Relaxed structures: Fm-3m Ir(100) on P-43m Cu3VSe4(100)

8 cells of Ir(100) on 2 of Cu3VSe4(100), with [010] along [011]; the film is strained by +2.3% and +2.3% in the plane and −1.6% along its normal. The learned potential PET-MAD placed the film on the substrate, for up to three pairs of terminations. DFT then relaxed up to 6 Å on each side of the interface, with the rest of the substrate held and the rest of the film rigid, and the same atoms of each slab alone.

The interface (Cu24Ir56Se32V8), relaxed in r2SCAN+rVV10:
120
Lattice="5.5464 5.5464 0 -5.5464 5.5464 0 0 0 48" pbc="T T F"
Cu 2.764 2.769 6.914
Se -1.466 4.08 8.006
Se 1.457 7.002 8.004
Se 1.376 1.379 8.061
Se -1.387 9.703 8.061
Cu -0.022 2.81 9.397
Cu -2.738 5.523 9.394
Cu 2.727 5.563 9.396
Cu 0.015 8.27 9.395
V 2.77 8.315 9.37
V 2.768 2.768 9.456
Se 1.412 9.669 10.75
Se 1.412 4.126 10.772
Se -1.422 6.956 10.771
Se 4.125 6.958 10.751
Cu -2.773 2.773 12.178
Cu 2.773 2.773 12.178
Se 1.415 1.415 13.593
Se -1.415 4.131 13.593
Se 4.131 4.131 13.593
Se 1.415 6.962 13.593
V -2.773 2.773 14.951
Cu 0 2.773 14.951
V 2.773 2.773 14.951
Cu -2.773 5.546 14.951
Cu 2.773 5.546 14.951
Cu 0 8.32 14.951
Se -1.415 1.415 16.309
Se -4.131 4.131 16.309
Se 1.415 4.131 16.309
Se -1.415 6.962 16.309
Cu -2.773 2.773 17.724
Cu 2.773 2.773 17.724
Se 1.415 1.415 19.14
Se -1.415 4.131 19.14
Se 4.131 4.131 19.14
Se 1.415 6.962 19.14
V -2.773 2.773 20.498
Cu 0 2.773 20.498
V 2.773 2.773 20.498
Cu -2.773 5.546 20.498
Cu 2.773 5.546 20.498
Cu 0 8.32 20.498
Se -1.415 1.415 21.856
Se -4.131 4.131 21.856
Se 1.415 4.131 21.856
Se -1.415 6.962 21.856
Cu -2.766 2.781 23.237
Cu 2.782 2.782 23.285
Se -1.383 4.162 24.624
Se 1.403 6.95 24.629
Se 4.134 4.135 24.704
Se -4.111 6.981 24.709
V -2.762 2.784 25.928
Cu 0.026 2.834 26.019
Cu 2.741 5.546 26.019
Cu -2.709 5.572 26.02
Cu 0 8.29 26.019
V 2.786 2.786 26.123
Se -1.318 1.346 27.307
Se -4.198 4.229 27.307
Se 1.393 4.182 27.442
Se -1.363 6.94 27.442
Cu -2.742 2.804 28.436
Ir -1.321 1.374 29.898
Ir -4.171 4.224 29.898
Ir 1.412 4.188 29.891
Ir -1.358 6.957 29.891
Ir -1.335 4.211 29.998
Ir 1.389 6.934 29.996
Ir -4.141 6.951 29.975
Ir -1.352 9.739 29.977
Ir -2.746 2.799 31.72
Ir 0.032 2.799 31.732
Ir 2.8 2.799 31.718
Ir -5.519 5.573 31.749
Ir -2.746 5.578 31.732
Ir 2.798 5.566 31.732
Ir 0.021 8.344 31.732
Ir 0.028 5.574 31.758
Ir -1.37 1.423 33.642
Ir 1.411 1.41 33.64
Ir -4.122 4.175 33.642
Ir -1.363 4.182 33.646
Ir 1.416 4.183 33.638
Ir 4.19 4.189 33.639
Ir -1.362 6.961 33.638
Ir 1.418 6.963 33.647
Ir -2.746 2.799 35.516
Ir 0.027 2.799 35.516
Ir -5.519 5.572 35.516
Ir -2.746 5.572 35.516
Ir 0.027 5.572 35.516
Ir 2.8 5.572 35.516
Ir -2.746 8.346 35.516
Ir 0.027 8.345 35.516
Ir -1.358 1.412 37.416
Ir -4.132 4.185 37.416
Ir -1.358 4.185 37.416
Ir 1.415 4.185 37.416
Ir -4.132 6.959 37.416
Ir -1.358 6.958 37.416
Ir 1.415 6.958 37.416
Ir -1.358 9.732 37.416
Ir -2.744 2.796 39.316
Ir 0.029 2.796 39.316
Ir -5.517 5.569 39.316
Ir -2.744 5.569 39.316
Ir 0.029 5.569 39.316
Ir 2.803 5.569 39.316
Ir -2.744 8.343 39.316
Ir 0.029 8.343 39.316
Ir -1.355 1.408 41.09
Ir -4.128 4.181 41.09
Ir -1.355 4.181 41.09
Ir 1.418 4.181 41.09
Ir -4.128 6.954 41.09
Ir -1.355 6.954 41.09
Ir 1.418 6.954 41.09
Ir -1.355 9.727 41.09

The strained slab of Fm-3m Ir(100) alone (Ir56), relaxed in r2SCAN+rVV10:
56
Lattice="5.5464 5.5464 0 -5.5464 5.5464 0 0 0 25.6" pbc="T T F"
Ir -1.363 1.415 7.25
Ir 1.41 1.414 7.25
Ir -4.136 4.188 7.25
Ir -1.363 4.188 7.25
Ir 1.411 4.188 7.25
Ir 4.184 4.188 7.25
Ir -1.363 6.961 7.25
Ir 1.41 6.961 7.25
Ir 0.024 0.028 9.012
Ir -2.749 2.801 9.012
Ir 0.024 2.801 9.012
Ir 2.797 2.801 9.012
Ir -2.749 5.574 9.012
Ir 0.024 5.574 9.012
Ir 2.797 5.574 9.012
Ir 0.024 8.347 9.012
Ir -1.363 1.414 10.94
Ir 1.411 1.414 10.94
Ir -4.136 4.187 10.94
Ir -1.363 4.187 10.94
Ir 1.411 4.187 10.94
Ir 4.184 4.187 10.94
Ir -1.363 6.961 10.94
Ir 1.411 6.961 10.94
Ir 0.024 0.028 12.798
Ir -2.749 2.801 12.798
Ir 0.024 2.801 12.798
Ir 2.797 2.801 12.798
Ir -2.749 5.574 12.798
Ir 0.024 5.574 12.798
Ir 2.797 5.574 12.798
Ir 0.024 8.347 12.798
Ir -1.361 1.414 14.698
Ir 1.412 1.414 14.698
Ir -4.135 4.187 14.698
Ir -1.361 4.187 14.698
Ir 1.412 4.187 14.698
Ir 4.185 4.187 14.698
Ir -1.361 6.96 14.698
Ir 1.412 6.96 14.698
Ir -2.747 2.798 16.598
Ir 0.026 2.798 16.598
Ir -5.52 5.571 16.598
Ir -2.747 5.571 16.598
Ir 0.026 5.571 16.598
Ir 2.8 5.571 16.598
Ir -2.747 8.344 16.598
Ir 0.026 8.344 16.598
Ir -1.358 1.409 18.373
Ir -4.131 4.183 18.373
Ir -1.358 4.183 18.373
Ir 1.415 4.183 18.373
Ir -4.131 6.956 18.373
Ir -1.358 6.956 18.373
Ir 1.415 6.956 18.373
Ir -1.358 9.729 18.373
